Relaxed structures from a DFT study of Mn at the coincidence interface of Ru(0001) with Ti-terminated TiN(111)

They can include metastable forms and reference structures, such as a clean host or a free molecule. Learned potentials proposed many of the starting structures, and made any amorphous part.

A slab (MnN39Ru95Ti52, net moment 11 μB), relaxed in r2SCAN with the first 42 atoms held:
187
Lattice="10.8172 0 0 -5.4086 9.368 0 0 0 33.02" pbc="T T F"
N 9.146 0.509 12.517
N 1.241 1.209 12.483
N 4.123 1.935 12.506
N 7.038 2.648 12.53
N -0.829 3.342 12.506
N 2.091 4.081 12.517
N 4.997 4.837 12.53
N -2.904 5.509 12.53
N 5.836 7.718 12.506
N -2.106 8.404 12.517
N 0.021 6.216 12.559
N 2.923 7.017 12.559
N 0.777 9.129 12.559
Ti 0.005 0.037 13.664
Ti 2.873 0.724 13.664
Ti 5.772 1.468 13.702
Ti 8.705 2.208 13.712
Ti 0.844 2.865 13.664
Ti 3.782 3.613 13.712
Ti 6.649 4.331 13.696
Ti -1.25 5.003 13.702
Ti 1.758 5.74 13.688
Ti 4.608 6.523 13.702
Ti -3.357 7.173 13.712
Ti -0.503 7.863 13.688
Ti 2.466 8.76 13.688
Ru 1.241 1.209 15.93
Ru 3.972 1.2 15.915
Ru 6.758 1.179 15.923
Ru 9.415 1.167 15.922
Ru 2.525 3.518 15.922
Ru 5.323 3.512 15.897
Ru -0.117 3.578 15.915
Ru 8.022 3.593 15.897
Ru 3.865 5.813 15.923
Ru 6.602 5.89 15.897
Ru -1.492 6.002 15.923
Ru 5.276 8.216 15.915
Ru -2.811 8.309 15.922
Ru 1.175 5.907 16.024
Ru 2.613 8.171 16.024
Ru -0.067 8.285 16.024
Ti 10.809 0.005 6.503
Ti 2.908 0.729 6.503
Ti 5.819 1.448 6.503
Ti 8.728 2.169 6.502
Ti 0.822 2.892 6.503
Ti 3.737 3.613 6.502
Ti 6.649 4.332 6.5
Ti -1.256 5.054 6.503
Ti 1.656 5.774 6.507
Ti 4.568 6.493 6.503
Ti -3.335 7.213 6.502
Ti -0.422 7.935 6.507
Ti 2.488 8.654 6.507
N 4.569 0.247 7.622
N 7.478 0.968 7.622
N -0.425 1.689 7.617
N 2.49 2.412 7.617
N 5.4 3.132 7.618
N 8.313 3.849 7.619
N 0.41 4.572 7.622
N 3.322 5.296 7.622
N 6.236 6.013 7.618
N -1.669 6.731 7.622
N 1.241 7.454 7.625
N 4.152 8.175 7.622
N -3.75 8.894 7.617
Ti 9.142 0.491 8.828
Ti 1.241 1.209 8.821
Ti 4.154 1.928 8.83
Ti 7.062 2.649 8.828
Ti -0.838 3.372 8.83
Ti 2.078 4.093 8.828
Ti 4.987 4.816 8.828
Ti -2.917 5.53 8.829
Ti -0.003 6.252 8.837
Ti 2.905 6.977 8.837
Ti 5.816 7.695 8.83
Ti -2.088 8.41 8.828
Ti 0.822 9.133 8.837
N 10.809 0.006 10.069
N 2.907 0.728 10.069
N 5.812 1.45 10.081
N 8.722 2.166 10.075
N 0.824 2.892 10.069
N 3.738 3.619 10.075
N 6.649 4.332 10.078
N -1.254 5.047 10.081
N 1.66 5.777 10.089
N 4.573 6.498 10.081
N -3.329 7.209 10.075
N -0.421 7.93 10.089
N 2.484 8.656 10.089
Ti 4.563 0.242 11.334
Ti 7.467 0.97 11.333
Ti -0.428 1.68 11.323
Ti 2.483 2.419 11.323
Ti 5.387 3.138 11.325
Ti 8.314 3.834 11.324
Ti 0.416 4.57 11.335
Ti 3.329 5.304 11.333
Ti 6.246 6.021 11.325
Ti -1.666 6.72 11.333
Ti 4.15 8.183 11.335
Ti -3.742 8.895 11.323
Ti 1.241 7.454 11.361
Ru -0.113 2.002 18.044
Ru 2.601 1.982 18.044
Ru 6.648 4.332 18.029
Ru -4.182 9.008 18.043
Ru 5.324 1.983 18.055
Ru 8.02 2.009 18.058
Ru 1.228 4.332 18.073
Ru 3.949 4.305 18.055
Ru -1.476 4.36 18.054
Ru 2.587 6.647 18.11
Ru -2.842 6.682 18.07
Ru -0.136 6.691 18.11
Ru 5.275 6.652 18.055
Ru -1.461 9.024 18.071
Ru 1.263 9.025 18.112
Ru 3.95 9.006 18.074
Ru 1.237 1.208 20.155
Ru 3.949 1.215 20.167
Ru 6.659 1.221 20.177
Ru 9.357 1.213 20.169
Ru -0.122 3.549 20.167
Ru 2.592 3.542 20.167
Ru 5.301 3.545 20.164
Ru 7.999 3.557 20.177
Ru -1.483 5.896 20.176
Ru 1.232 5.888 20.194
Ru 3.948 5.875 20.174
Ru 6.641 5.889 20.166
Ru -2.824 8.238 20.167
Ru -0.115 8.244 20.206
Ru 2.601 8.231 20.197
Ru 5.3 8.227 20.179
Ru -0.114 1.99 22.325
Ru 2.588 1.986 22.328
Ru 5.295 1.99 22.329
Ru 8.002 1.994 22.337
Ru -1.467 4.333 22.328
Ru 1.235 4.329 22.329
Ru 3.942 4.328 22.331
Ru 6.645 4.332 22.316
Ru -2.823 6.677 22.345
Ru -0.118 6.674 22.328
Ru 2.591 6.672 22.329
Ru 5.292 6.674 22.328
Ru -4.173 9.017 22.325
Ru -1.471 9.019 22.325
Ru 1.237 9.017 22.338
Ru 3.948 9.016 22.335
Ru 1.234 1.213 24.467
Ru 3.944 1.213 24.466
Ru 6.647 1.209 24.467
Ru 9.35 1.208 24.469
Ru -0.114 3.545 24.467
Ru 5.292 3.547 24.465
Ru 2.588 3.55 24.459
Ru 7.996 3.558 24.475
Ru -1.482 5.899 24.451
Ru 1.242 5.892 24.468
Ru 3.937 5.891 24.464
Ru 6.659 5.898 24.451
Ru -2.818 8.221 24.454
Ru -0.122 8.232 24.479
Ru 2.591 8.236 24.472
Ru 5.3 8.232 24.478
Ru -0.117 1.988 26.512
Ru 2.591 1.985 26.507
Ru 5.298 1.99 26.513
Ru 7.997 1.999 26.52
Ru -1.444 4.299 26.514
Ru 1.23 4.337 26.506
Ru 3.948 4.334 26.508
Ru 6.62 4.301 26.513
Ru -0.074 6.668 26.512
Ru 2.589 6.674 26.511
Ru 5.256 6.665 26.513
Ru 1.233 9.012 26.518
Ru 3.95 9.01 26.518
Ru -4.183 9.053 26.514
Ru -1.452 9.056 26.513
Mn -2.819 6.674 26.719

A slab (MnN39Ru95Ti52, net moment 10.1 μB), relaxed in r2SCAN with the first 42 atoms held:
187
Lattice="10.8172 0 0 -5.4086 9.368 0 0 0 33.02" pbc="T T F"
N 9.146 0.509 12.517
N 1.241 1.209 12.483
N 4.123 1.935 12.506
N 7.038 2.648 12.53
N -0.829 3.342 12.506
N 2.091 4.081 12.517
N 4.997 4.837 12.53
N -2.904 5.509 12.53
N 5.836 7.718 12.506
N -2.106 8.404 12.517
N 0.021 6.216 12.559
N 2.923 7.017 12.559
N 0.777 9.129 12.559
Ti 0.005 0.037 13.664
Ti 2.873 0.724 13.664
Ti 5.772 1.468 13.702
Ti 8.705 2.208 13.712
Ti 0.844 2.865 13.664
Ti 3.782 3.613 13.712
Ti 6.649 4.331 13.696
Ti -1.25 5.003 13.702
Ti 1.758 5.74 13.688
Ti 4.608 6.523 13.702
Ti -3.357 7.173 13.712
Ti -0.503 7.863 13.688
Ti 2.466 8.76 13.688
Ru 1.241 1.209 15.93
Ru 3.972 1.2 15.915
Ru 6.758 1.179 15.923
Ru 9.415 1.167 15.922
Ru 2.525 3.518 15.922
Ru 5.323 3.512 15.897
Ru -0.117 3.578 15.915
Ru 8.022 3.593 15.897
Ru 3.865 5.813 15.923
Ru 6.602 5.89 15.897
Ru -1.492 6.002 15.923
Ru 5.276 8.216 15.915
Ru -2.811 8.309 15.922
Ru 1.175 5.907 16.024
Ru 2.613 8.171 16.024
Ru -0.067 8.285 16.024
Ti 10.809 0.005 6.503
Ti 2.908 0.73 6.503
Ti 5.818 1.448 6.502
Ti 8.728 2.169 6.502
Ti 0.822 2.892 6.503
Ti 3.737 3.613 6.502
Ti 6.649 4.332 6.5
Ti -1.256 5.054 6.502
Ti 1.656 5.774 6.507
Ti 4.567 6.492 6.502
Ti -3.335 7.213 6.502
Ti -0.422 7.935 6.507
Ti 2.487 8.654 6.507
N 4.569 0.247 7.622
N 7.478 0.968 7.622
N -0.425 1.689 7.617
N 2.49 2.412 7.617
N 5.4 3.132 7.618
N 8.313 3.849 7.618
N 0.409 4.572 7.622
N 3.322 5.296 7.622
N 6.236 6.013 7.618
N -1.669 6.731 7.622
N 1.241 7.454 7.625
N 4.152 8.175 7.622
N -3.75 8.894 7.617
Ti 9.142 0.491 8.828
Ti 1.241 1.209 8.82
Ti 4.154 1.928 8.829
Ti 7.062 2.649 8.828
Ti -0.838 3.372 8.829
Ti 2.078 4.093 8.828
Ti 4.987 4.816 8.828
Ti -2.917 5.53 8.828
Ti -0.004 6.252 8.836
Ti 2.904 6.978 8.836
Ti 5.816 7.695 8.829
Ti -2.088 8.41 8.828
Ti 0.822 9.133 8.837
N 10.809 0.006 10.068
N 2.907 0.728 10.068
N 5.812 1.45 10.081
N 8.722 2.166 10.074
N 0.824 2.892 10.068
N 3.738 3.619 10.074
N 6.649 4.332 10.078
N -1.254 5.047 10.08
N 1.66 5.777 10.089
N 4.572 6.498 10.081
N -3.329 7.209 10.074
N -0.422 7.93 10.089
N 2.484 8.656 10.089
Ti 4.563 0.242 11.334
Ti 7.467 0.97 11.333
Ti -0.428 1.68 11.323
Ti 2.484 2.419 11.323
Ti 5.387 3.137 11.324
Ti 8.314 3.835 11.324
Ti 0.417 4.57 11.334
Ti 3.329 5.304 11.332
Ti 6.247 6.022 11.325
Ti -1.666 6.72 11.332
Ti 4.151 8.183 11.334
Ti -3.742 8.895 11.323
Ti 1.241 7.454 11.361
Ru -0.113 2.003 18.043
Ru 2.602 1.983 18.044
Ru 6.647 4.332 18.031
Ru -4.181 9.01 18.044
Ru 5.325 1.984 18.056
Ru 8.019 2.008 18.056
Ru 1.228 4.333 18.075
Ru 3.948 4.306 18.061
Ru -1.474 4.36 18.061
Ru 2.585 6.646 18.113
Ru -2.844 6.682 18.054
Ru -0.134 6.689 18.113
Ru 5.275 6.652 18.055
Ru -1.461 9.025 18.072
Ru 1.264 9.026 18.114
Ru 3.948 9.007 18.071
Ru 1.238 1.208 20.155
Ru 3.947 1.216 20.168
Ru 6.659 1.222 20.177
Ru 9.357 1.213 20.166
Ru -0.122 3.549 20.167
Ru 2.592 3.542 20.166
Ru 5.301 3.547 20.168
Ru 7.999 3.557 20.168
Ru -1.485 5.897 20.174
Ru 1.23 5.887 20.211
Ru 3.95 5.876 20.174
Ru 6.641 5.889 20.165
Ru -2.825 8.238 20.166
Ru -0.116 8.245 20.193
Ru 2.601 8.232 20.194
Ru 5.299 8.228 20.167
Ru -0.113 1.992 22.329
Ru 2.588 1.989 22.328
Ru 5.293 1.989 22.332
Ru 8.002 1.992 22.332
Ru -1.464 4.336 22.331
Ru 1.236 4.327 22.316
Ru 3.936 4.33 22.332
Ru 6.645 4.333 22.321
Ru -2.823 6.677 22.332
Ru -0.119 6.674 22.318
Ru 2.59 6.673 22.32
Ru 5.292 6.674 22.332
Ru -4.174 9.018 22.329
Ru -1.471 9.018 22.33
Ru 1.238 9.015 22.331
Ru 3.945 9.017 22.33
Ru 1.237 1.209 24.472
Ru 3.939 1.21 24.472
Ru 6.645 1.208 24.463
Ru 9.352 1.208 24.471
Ru -0.121 3.551 24.468
Ru 2.592 3.551 24.468
Ru 5.291 3.553 24.464
Ru 7.999 3.553 24.464
Ru -1.472 5.889 24.466
Mn 1.236 5.893 24.482
Ru 3.945 5.889 24.466
Ru 6.645 5.894 24.47
Ru -2.821 8.237 24.471
Ru -0.114 8.239 24.471
Ru 2.588 8.239 24.471
Ru 5.295 8.236 24.472
Ru -0.115 1.993 26.514
Ru 2.589 1.994 26.514
Ru 5.302 1.997 26.514
Ru 7.99 1.996 26.514
Ru -1.477 4.327 26.505
Ru 1.237 4.341 26.505
Ru 3.948 4.33 26.504
Ru 6.647 4.324 26.513
Ru -2.817 6.673 26.515
Ru -0.108 6.672 26.505
Ru 2.581 6.668 26.506
Ru 5.295 6.673 26.515
Ru -4.17 9.015 26.517
Ru -1.464 9.016 26.513
Ru 1.238 9.024 26.503
Ru 3.942 9.014 26.513

A slab (MnN39Ru96Ti52, net moment 11 μB), relaxed in r2SCAN with the first 42 atoms held:
188
Lattice="10.8172 0 0 -5.4086 9.368 0 0 0 33.02" pbc="T T F"
N 9.146 0.509 12.517
N 1.241 1.209 12.483
N 4.123 1.935 12.506
N 7.038 2.648 12.53
N -0.829 3.342 12.506
N 2.091 4.081 12.517
N 4.997 4.837 12.53
N -2.904 5.509 12.53
N 5.836 7.718 12.506
N -2.106 8.404 12.517
N 0.021 6.216 12.559
N 2.923 7.017 12.559
N 0.777 9.129 12.559
Ti 0.005 0.037 13.664
Ti 2.873 0.724 13.664
Ti 5.772 1.468 13.702
Ti 8.705 2.208 13.712
Ti 0.844 2.865 13.664
Ti 3.782 3.613 13.712
Ti 6.649 4.331 13.696
Ti -1.25 5.003 13.702
Ti 1.758 5.74 13.688
Ti 4.608 6.523 13.702
Ti -3.357 7.173 13.712
Ti -0.503 7.863 13.688
Ti 2.466 8.76 13.688
Ru 1.241 1.209 15.93
Ru 3.972 1.2 15.915
Ru 6.758 1.179 15.923
Ru 9.415 1.167 15.922
Ru 2.525 3.518 15.922
Ru 5.323 3.512 15.897
Ru -0.117 3.578 15.915
Ru 8.022 3.593 15.897
Ru 3.865 5.813 15.923
Ru 6.602 5.89 15.897
Ru -1.492 6.002 15.923
Ru 5.276 8.216 15.915
Ru -2.811 8.309 15.922
Ru 1.175 5.907 16.024
Ru 2.613 8.171 16.024
Ru -0.067 8.285 16.024
Mn 0.817 9.12 4.387
Ti 10.801 0.005 6.497
Ti 2.933 0.723 6.492
Ti 5.819 1.437 6.534
Ti 8.71 2.151 6.491
Ti 0.822 2.892 6.485
Ti 3.74 3.605 6.495
Ti 6.647 4.318 6.495
Ti -1.251 5.06 6.497
Ti 1.649 5.799 6.495
Ti 4.558 6.5 6.497
Ti -3.324 7.217 6.496
Ti -0.413 7.94 6.541
Ti 2.477 8.657 6.538
N 4.568 0.247 7.643
N 7.479 0.969 7.641
N -0.427 1.692 7.605
N 2.488 2.408 7.605
N 5.395 3.141 7.621
N 8.318 3.847 7.607
N 0.413 4.572 7.61
N 3.318 5.292 7.611
N 6.236 6.013 7.605
N -1.675 6.722 7.626
N 1.242 7.452 7.646
N 4.162 8.174 7.625
N -3.751 8.898 7.606
Ti 9.149 0.49 8.833
Ti 1.242 1.209 8.811
Ti 4.151 1.935 8.835
Ti 7.061 2.655 8.834
Ti -0.838 3.371 8.82
Ti 2.077 4.093 8.818
Ti 4.986 4.816 8.823
Ti -2.916 5.528 8.824
Ti -0.008 6.246 8.842
Ti 2.91 6.976 8.842
Ti 5.817 7.696 8.825
Ti -2.093 8.406 8.834
Ti 0.822 9.133 8.864
N -0.004 0.007 10.067
N 2.906 0.729 10.067
N 5.81 1.454 10.087
N 8.723 2.167 10.073
N 0.824 2.892 10.063
N 3.736 3.622 10.073
N 6.649 4.334 10.078
N -1.255 5.043 10.079
N 1.66 5.775 10.088
N 4.575 6.497 10.081
N -3.331 7.207 10.074
N -0.424 7.926 10.096
N 2.488 8.655 10.096
Ti 4.562 0.243 11.337
Ti 7.469 0.971 11.335
Ti -0.428 1.681 11.32
Ti 2.483 2.418 11.32
Ti 5.387 3.137 11.324
Ti 8.316 3.835 11.322
Ti 0.417 4.569 11.332
Ti 3.329 5.302 11.33
Ti 6.246 6.021 11.321
Ti -1.666 6.72 11.332
Ti 4.151 8.183 11.334
Ti -3.743 8.896 11.32
Ti 1.241 7.453 11.364
Ru -0.113 2.002 18.044
Ru 2.601 1.983 18.045
Ru 6.647 4.332 18.031
Ru -4.181 9.01 18.045
Ru 5.324 1.984 18.056
Ru 8.02 2.008 18.055
Ru 1.228 4.332 18.074
Ru 3.948 4.305 18.056
Ru -1.475 4.361 18.056
Ru 2.587 6.647 18.111
Ru -2.844 6.682 18.056
Ru -0.136 6.691 18.111
Ru 5.275 6.652 18.056
Ru -1.461 9.025 18.073
Ru 1.264 9.026 18.11
Ru 3.949 9.007 18.073
Ru 1.238 1.209 20.157
Ru 3.947 1.216 20.169
Ru 6.659 1.222 20.175
Ru 9.357 1.213 20.168
Ru 2.592 3.543 20.168
Ru 5.301 3.547 20.166
Ru -0.122 3.551 20.169
Ru 7.999 3.557 20.166
Ru -1.484 5.896 20.176
Ru 1.231 5.887 20.196
Ru 3.949 5.875 20.175
Ru 6.641 5.889 20.166
Ru -2.825 8.238 20.168
Ru -0.115 8.245 20.196
Ru 2.6 8.231 20.195
Ru 5.299 8.227 20.169
Ru -0.113 1.991 22.329
Ru 2.588 1.988 22.329
Ru 5.294 1.99 22.333
Ru 8.002 1.992 22.333
Ru -1.468 4.334 22.333
Ru 1.236 4.329 22.33
Ru 3.94 4.328 22.333
Ru 6.645 4.333 22.321
Ru -2.824 6.678 22.333
Ru -0.118 6.674 22.333
Ru 2.59 6.672 22.333
Ru 5.292 6.674 22.333
Ru -4.174 9.019 22.329
Ru -1.471 9.019 22.33
Ru 1.238 9.019 22.333
Ru 3.945 9.018 22.33
Ru 1.236 1.21 24.47
Ru 3.94 1.21 24.47
Ru 6.645 1.211 24.467
Ru 9.35 1.209 24.469
Ru -0.117 3.55 24.469
Ru 2.588 3.551 24.469
Ru 5.294 3.552 24.467
Ru 7.996 3.552 24.467
Ru -1.47 5.893 24.467
Ru 1.236 5.892 24.472
Ru 3.942 5.893 24.467
Ru 6.645 5.892 24.467
Ru -2.82 8.237 24.469
Ru -0.117 8.236 24.472
Ru 2.589 8.236 24.472
Ru 5.294 8.236 24.47
Ru -0.117 1.99 26.514
Ru 2.59 1.992 26.514
Ru 5.294 1.994 26.515
Ru 7.998 1.992 26.515
Ru -1.47 4.332 26.515
Ru 1.236 4.333 26.513
Ru 3.943 4.332 26.515
Ru 6.646 4.333 26.514
Ru -2.82 6.674 26.515
Ru -0.116 6.676 26.513
Ru 2.588 6.672 26.513
Ru 5.296 6.673 26.515
Ru -4.17 9.015 26.514
Ru -1.467 9.018 26.513
Ru 1.24 9.016 26.513
Ru 3.942 9.016 26.513

A slab (MnN39Ru96Ti52, net moment 11.2 μB), relaxed in r2SCAN with the first 42 atoms held:
188
Lattice="10.8172 0 0 -5.4086 9.368 0 0 0 33.02" pbc="T T F"
N 9.146 0.509 12.517
N 1.241 1.209 12.483
N 4.123 1.935 12.506
N 7.038 2.648 12.53
N -0.829 3.342 12.506
N 2.091 4.081 12.517
N 4.997 4.837 12.53
N -2.904 5.509 12.53
N 5.836 7.718 12.506
N -2.106 8.404 12.517
N 0.021 6.216 12.559
N 2.923 7.017 12.559
N 0.777 9.129 12.559
Ti 0.005 0.037 13.664
Ti 2.873 0.724 13.664
Ti 5.772 1.468 13.702
Ti 8.705 2.208 13.712
Ti 0.844 2.865 13.664
Ti 3.782 3.613 13.712
Ti 6.649 4.331 13.696
Ti -1.25 5.003 13.702
Ti 1.758 5.74 13.688
Ti 4.608 6.523 13.702
Ti -3.357 7.173 13.712
Ti -0.503 7.863 13.688
Ti 2.466 8.76 13.688
Ru 1.241 1.209 15.93
Ru 3.972 1.2 15.915
Ru 6.758 1.179 15.923
Ru 9.415 1.167 15.922
Ru 2.525 3.518 15.922
Ru 5.323 3.512 15.897
Ru -0.117 3.578 15.915
Ru 8.022 3.593 15.897
Ru 3.865 5.813 15.923
Ru 6.602 5.89 15.897
Ru -1.492 6.002 15.923
Ru 5.276 8.216 15.915
Ru -2.811 8.309 15.922
Ru 1.175 5.907 16.024
Ru 2.613 8.171 16.024
Ru -0.067 8.285 16.024
Mn 5.42 3.135 4.365
Ti 10.809 0.004 6.487
Ti 2.921 0.742 6.492
Ti 5.815 1.463 6.54
Ti 8.709 2.173 6.492
Ti 0.833 2.898 6.495
Ti 3.751 3.606 6.537
Ti 6.636 4.322 6.539
Ti -1.27 5.053 6.495
Ti 1.661 5.763 6.5
Ti 4.572 6.474 6.493
Ti -3.336 7.198 6.494
Ti -0.416 7.944 6.5
Ti 2.475 8.661 6.499
N 4.563 0.242 7.624
N 7.486 0.966 7.625
N -0.429 1.692 7.598
N 2.485 2.405 7.619
N 8.319 3.845 7.62
N 0.405 4.573 7.613
N 3.321 5.303 7.622
N 6.232 6.02 7.621
N -1.666 6.733 7.614
N 1.241 7.449 7.617
N 4.151 8.17 7.603
N -3.746 8.895 7.598
N 5.399 3.131 7.671
Ti 9.143 0.491 8.819
Ti 1.24 1.208 8.812
Ti 4.146 1.92 8.848
Ti 7.071 2.646 8.848
Ti -0.838 3.369 8.822
Ti 2.075 4.094 8.829
Ti 4.982 4.826 8.847
Ti -2.915 5.532 8.829
Ti -0.004 6.252 8.829
Ti 2.905 6.978 8.829
Ti 5.815 7.695 8.82
Ti -2.091 8.41 8.82
Ti 0.823 9.13 8.838
N 10.809 0.006 10.065
N 2.901 0.723 10.069
N 5.812 1.448 10.087
N 8.729 2.164 10.075
N 0.823 2.89 10.066
N 3.736 3.619 10.081
N 6.651 4.333 10.085
N -1.251 5.046 10.078
N 1.659 5.779 10.086
N 4.571 6.504 10.082
N -3.331 7.21 10.072
N -0.424 7.928 10.086
N 2.485 8.656 10.087
Ti 4.563 0.241 11.335
Ti 7.467 0.968 11.332
Ti -0.428 1.68 11.318
Ti 2.482 2.419 11.322
Ti 5.386 3.137 11.329
Ti 8.315 3.836 11.325
Ti 0.416 4.569 11.331
Ti 3.328 5.304 11.333
Ti 6.248 6.022 11.324
Ti -1.666 6.721 11.329
Ti 4.151 8.183 11.33
Ti -3.743 8.895 11.318
Ti 1.241 7.453 11.358
Ru -0.113 2.002 18.044
Ru 2.601 1.983 18.045
Ru 6.647 4.332 18.031
Ru -4.181 9.01 18.045
Ru 5.324 1.983 18.055
Ru 8.02 2.008 18.056
Ru 1.228 4.332 18.074
Ru 3.948 4.305 18.056
Ru -1.475 4.36 18.056
Ru 2.587 6.647 18.111
Ru -2.844 6.682 18.056
Ru -0.136 6.691 18.111
Ru 5.274 6.652 18.056
Ru -1.461 9.025 18.073
Ru 1.264 9.026 18.11
Ru 3.949 9.007 18.073
Ru 1.238 1.209 20.157
Ru 3.947 1.216 20.169
Ru 6.659 1.222 20.175
Ru 9.357 1.214 20.168
Ru 2.592 3.543 20.168
Ru 5.301 3.547 20.166
Ru -0.122 3.551 20.169
Ru 7.999 3.558 20.166
Ru -1.484 5.896 20.176
Ru 1.23 5.887 20.196
Ru 3.949 5.875 20.176
Ru 6.641 5.889 20.166
Ru -2.825 8.238 20.168
Ru -0.115 8.245 20.196
Ru 2.6 8.231 20.196
Ru 5.299 8.228 20.169
Ru -0.113 1.992 22.329
Ru 2.588 1.988 22.329
Ru 5.294 1.99 22.332
Ru 8.002 1.992 22.333
Ru -1.468 4.334 22.333
Ru 1.236 4.329 22.33
Ru 3.94 4.329 22.333
Ru 6.645 4.333 22.321
Ru -2.824 6.678 22.333
Ru -0.118 6.674 22.333
Ru 2.59 6.673 22.333
Ru 5.292 6.674 22.333
Ru -4.174 9.019 22.329
Ru -1.471 9.019 22.33
Ru 1.238 9.019 22.333
Ru 3.945 9.019 22.33
Ru 1.236 1.21 24.47
Ru 3.94 1.211 24.47
Ru 6.645 1.211 24.467
Ru 9.35 1.209 24.469
Ru -0.117 3.551 24.47
Ru 2.587 3.551 24.469
Ru 5.294 3.553 24.467
Ru 7.996 3.552 24.467
Ru -1.47 5.893 24.467
Ru 1.236 5.893 24.472
Ru 3.942 5.893 24.467
Ru 6.645 5.893 24.467
Ru -2.82 8.237 24.469
Ru -0.117 8.236 24.472
Ru 2.589 8.236 24.472
Ru 5.294 8.236 24.47
Ru -0.117 1.991 26.514
Ru 2.59 1.992 26.514
Ru 5.294 1.994 26.515
Ru 7.997 1.992 26.515
Ru -1.47 4.332 26.515
Ru 1.236 4.334 26.513
Ru 3.942 4.333 26.515
Ru 6.646 4.333 26.514
Ru -2.82 6.674 26.515
Ru -0.116 6.677 26.512
Ru 2.588 6.673 26.512
Ru 5.296 6.673 26.515
Ru -4.17 9.015 26.514
Ru -1.467 9.018 26.513
Ru 1.24 9.017 26.513
Ru 3.942 9.016 26.513
